Relaxed structures: Si0.03125Ge0.96875/Si0.8125Ge0.1875 on Si0.75Ge0.25(001)

Each layer is strained to the substrate's lattice, and an alloy is one quasirandom cell.

A superlattice of the two layers (Ge55Si41), relaxed in r2SCAN:
96
Lattice="7.7584 0 0 0 7.7584 0 0 0 33.6369" pbc="T T T"
Ge 0.01 3.882 0.708
Ge 3.868 3.882 0.699
Si 0 7.754 0.708
Ge 3.879 7.754 0.701
Ge 5.845 0 2.126
Ge 5.817 3.879 2.143
Ge 1.913 7.753 2.128
Ge 1.941 3.884 2.161
Ge 1.937 1.933 3.584
Ge 5.821 1.935 3.582
Ge 1.937 5.826 3.592
Ge 5.821 5.823 3.583
Ge -0.001 1.939 5.031
Ge 3.879 1.936 5.028
Ge 3.881 5.823 5.03
Ge 7.756 5.819 5.034
Ge 3.88 0 6.477
Ge 7.757 0 6.476
Ge -0.001 3.879 6.475
Ge 3.88 3.879 6.478
Ge 1.939 0 7.919
Ge 5.819 0.001 7.92
Ge 1.935 3.879 7.924
Ge 5.823 3.879 7.925
Ge 1.934 1.937 9.367
Ge 5.824 1.936 9.367
Ge 1.934 5.822 9.367
Ge 5.824 5.823 9.367
Ge -0.001 1.912 10.826
Ge 3.88 1.94 10.802
Ge 0 5.846 10.827
Ge 3.879 5.819 10.803
Si 0.001 0.001 12.244
Ge 3.878 0.001 12.245
Ge 3.881 3.879 12.245
Ge 7.756 3.879 12.245
Ge 1.911 0.002 13.665
Ge 5.847 0.001 13.66
Ge 1.939 3.878 13.683
Ge 5.819 3.879 13.694
Ge 1.936 1.94 15.124
Ge 5.822 1.929 15.126
Ge 1.936 5.82 15.115
Ge 5.822 5.831 15.124
Ge 0.001 1.94 16.581
Ge 3.879 1.933 16.571
Ge 0.006 5.82 16.573
Ge 3.873 5.827 16.564
Si 3.898 3.884 17.95
Si 7.74 3.883 17.962
Si 0.029 7.756 17.964
Si 3.849 7.756 17.962
Si 1.942 0 19.338
Ge 1.944 3.879 19.334
Si 5.815 3.902 19.308
Ge 5.817 7.734 19.311
Si 1.942 1.917 20.713
Ge 5.817 1.966 20.712
Si 1.942 5.841 20.711
Si 5.817 5.794 20.701
Si 7.754 5.818 22.045
Si 0.025 1.939 22.074
Si 3.855 1.939 22.084
Si 3.884 5.818 22.055
Si 0.004 3.886 23.402
Si 3.877 3.887 23.418
Si 3.884 7.75 23.418
Si 7.755 7.75 23.401
Si 1.932 3.908 24.746
Si 1.932 7.73 24.747
Si 5.828 -0.001 24.763
Si 5.828 3.879 24.763
Ge 1.914 1.944 26.11
Si 5.844 1.936 26.112
Si 1.915 5.815 26.109
Si 5.843 5.822 26.11
Ge 3.907 1.941 27.513
Si 7.733 1.94 27.507
Si 0.003 5.819 27.48
Ge 3.876 5.818 27.483
Si 7.734 3.887 28.84
Si 0.022 7.751 28.837
Si 3.903 3.889 28.889
Si 3.855 7.75 28.882
Ge 1.927 3.879 30.239
Si 5.831 3.91 30.226
Ge 5.827 7.726 30.218
Si 1.929 7.757 30.232
Si 1.929 1.911 31.611
Ge 5.828 1.96 31.613
Si 1.929 5.846 31.611
Si 5.829 5.798 31.622
Si 3.876 5.82 32.939
Si 0.025 1.914 32.99
Si 3.853 1.937 32.958
Si 0.003 5.842 32.971
